Relaxed surfaces of LiNbSSe (Pnma)

Miller indices refer to the conventional cell with roughly a = 13.2 Å, b = 3.4 Å, c = 5.9 Å. A slab's termination, or an adsorbate's site, needn't be the most stable one. Unless it was free, the lattice is the bulk crystal's, which may come from another functional.

A (100) slab (4 Li, 4 Nb, 4 S and 4 Se atoms), relaxed in r2SCAN+rVV10:
16
Lattice="3.4335 0 0 0 5.9446 0 0 0 27.7695" pbc="T T F"
Li 2.575 1.66 7.759
Se 2.575 5.419 8.869
S 0.858 2.492 9.083
Nb 2.575 1.461 10.603
Nb 0.858 4.477 10.592
S 2.575 5.453 12.139
Se 0.858 2.464 12.291
Li 0.858 4.602 13.823
Li 2.575 1.342 13.947
Se 2.575 3.48 15.478
S 0.858 0.492 15.631
Nb 2.575 1.467 17.178
Nb 0.858 4.484 17.167
S 2.575 3.452 18.687
Se 0.858 0.525 18.901
Li 0.858 4.285 20.011
